Relaxed crystal structures

CsBiF6 (Fm-3m), relaxed in r2SCAN:
{"group": "Fm-3m", "cell": {"a": 9.981}, "sites": [["Bi", "4a", 0, 0, 0], ["Cs", "4b", 0.5, 0.5, 0.5], ["F", "24e", 0.2008, 0, 0]]}
